Relaxed crystal structures

VRhGa2 (P-3m1), relaxed in r2SCAN:
{"group": "P-3m1", "cell": {"a": 2.911, "c": 8.026}, "sites": [["V", "1a", 0, 0, 0], ["Rh", "1b", 0, 0, 0.5], ["Ga", "2d", "1/3", "2/3", 0.2611]]}

VRhGa2 (Fm-3m), relaxed in r2SCAN:
{"group": "Fm-3m", "cell": {"a": 6.078}, "sites": [["V", "4a", 0, 0, 0], ["Rh", "4b", 0.5, 0.5, 0.5], ["Ga", "8c", 0.25, 0.25, 0.25]]}

VRhGa2 (P4/mmm), relaxed in r2SCAN:
{"group": "P4/mmm", "cell": {"a": 2.957, "c": 6.46}, "sites": [["V", "1a", 0, 0, 0], ["Rh", "1b", 0, 0, 0.5], ["Ga", "2h", 0.5, 0.5, 0.2646]]}

VRhGa2 (P4/mmm), relaxed in r2SCAN:
{"group": "P4/mmm", "cell": {"a": 4.335, "c": 2.996}, "sites": [["V", "1a", 0, 0, 0], ["Rh", "1c", 0.5, 0.5, 0], ["Ga", "2e", 0, 0.5, 0.5]]}

VRhGa2 (P-3m1), relaxed in r2SCAN:
{"group": "P-3m1", "cell": {"a": 4.205, "c": 7.817}, "sites": [["Ga", "2d", "1/3", "2/3", 0.0966], ["Rh", "2d", "2/3", "1/3", 0.2272], ["Ga", "2c", 0, 0, 0.3242], ["V", "2d", "1/3", "2/3", 0.4424]]}

VRhGa2 (P4/mmm), relaxed in r2SCAN:
{"group": "P4/mmm", "cell": {"a": 2.856, "c": 139.062}, "sites": [["Ga", "1c", 0.5, 0.5, 0], ["V", "2g", 0, 0, 0.0133], ["Ga", "2h", 0.5, 0.5, 0.0266], ["V", "2g", 0, 0, 0.0399], ["Ga", "2h", 0.5, 0.5, 0.0532], ["V", "2g", 0, 0, 0.0665], ["Ga", "2h", 0.5, 0.5, 0.0798], ["V", "2g", 0, 0, 0.0931], ["Ga", "2h", 0.5, 0.5, 0.1064], ["V", "2g", 0, 0, 0.1197], ["Ga", "2h", 0.5, 0.5, 0.133], ["V", "2g", 0, 0, 0.1463], ["Ga", "2h", 0.5, 0.5, 0.1596], ["V", "2g", 0, 0, 0.1729], ["Ga", "2h", 0.5, 0.5, 0.1862], ["V", "2g", 0, 0, 0.1995], ["Ga", "2h", 0.5, 0.5, 0.2128], ["V", "2g", 0, 0, 0.226], ["Ga", "2h", 0.5, 0.5, 0.2393], ["V", "2g", 0, 0, 0.2527], ["Ga", "2h", 0.5, 0.5, 0.266], ["Rh", "2g", 0, 0, 0.2779], ["Ga", "2h", 0.5, 0.5, 0.2894], ["Rh", "2g", 0, 0, 0.3011], ["Ga", "2h", 0.5, 0.5, 0.3127], ["Rh", "2g", 0, 0, 0.3244], ["Ga", "2h", 0.5, 0.5, 0.3361], ["Rh", "2g", 0, 0, 0.3478], ["Ga", "2h", 0.5, 0.5, 0.3596], ["Rh", "2g", 0, 0, 0.3713], ["Ga", "2h", 0.5, 0.5, 0.383], ["Rh", "2g", 0, 0, 0.3947], ["Ga", "2h", 0.5, 0.5, 0.4064], ["Rh", "2g", 0, 0, 0.4181], ["Ga", "2h", 0.5, 0.5, 0.4298], ["Rh", "2g", 0, 0, 0.4415], ["Ga", "2h", 0.5, 0.5, 0.4532], ["Rh", "2g", 0, 0, 0.4649], ["Ga", "2h", 0.5, 0.5, 0.4766], ["Rh", "2g", 0, 0, 0.4883], ["Ga", "1d", 0.5, 0.5, 0.5]]}

VRhGa2 (P21), relaxed in r2SCAN:
{"group": "P2_1", "cell": {"a": 5.164, "b": 4.966, "c": 4.594, "beta": 80.45}, "sites": [["V", "2a", 0.1079, 0.137, 0.9624], ["Rh", "2a", 0.6667, 0.378, 0.5683], ["Ga", "2a", 0.8299, 0.8962, 0.5448], ["Ga", "2a", 0.388, 0.6564, 0.9324]]}

VRhGa2 (P4/mmm), relaxed in r2SCAN:
{"group": "P4/mmm", "cell": {"a": 3.15, "c": 22.566}, "sites": [["Ga", "1a", 0, 0, 0], ["V", "2h", 0.5, 0.5, 0.0662], ["V", "2g", 0, 0, 0.1209], ["Ga", "2h", 0.5, 0.5, 0.1851], ["Rh", "2g", 0, 0, 0.2511], ["Ga", "2h", 0.5, 0.5, 0.309], ["Ga", "2g", 0, 0, 0.3763], ["Rh", "2h", 0.5, 0.5, 0.4349], ["Ga", "1b", 0, 0, 0.5]]}

VRhGa2 (Fm-3m), no spin, relaxed in r2SCAN:
{"group": "Fm-3m", "cell": {"a": 6.053}, "sites": [["V", "4a", 0, 0, 0], ["Rh", "4b", 0.5, 0.5, 0.5], ["Ga", "8c", 0.25, 0.25, 0.25]]}

VRhGa2 (R-3m), relaxed in r2SCAN:
{"group": "R-3m", "cell": {"a": 12.745, "c": 16.296}, "sites": [["V", "3a", 0, 0, 0], ["Rh", "3b", 0, 0, 0.5], ["Ga", "6c", 0, 0, 0.2486], ["V", "18h", 0.9318, 0.0682, 0.1243], ["V", "18h", 0.9296, 0.0704, 0.6303], ["Ga", "18h", 0.1158, 0.8842, 0.037], ["Ga", "18h", 0.1148, 0.8852, 0.5383], ["Rh", "18h", 0.1244, 0.8756, 0.2075], ["Rh", "18h", 0.1248, 0.8752, 0.7099], ["Ga", "18f", 0.3842, 0, 0], ["Ga", "18g", 0.3852, 0, 0.5]]}

VRhGa2 (Imma), relaxed in r2SCAN:
{"group": "Imma", "cell": {"a": 3.316, "b": 4.082, "c": 16.551}, "sites": [["V", "4e", 0, 0.25, 0.1929], ["Rh", "4e", 0, 0.25, 0.9354], ["Ga", "4e", 0, 0.25, 0.4415], ["Ga", "4e", 0, 0.25, 0.6857]]}
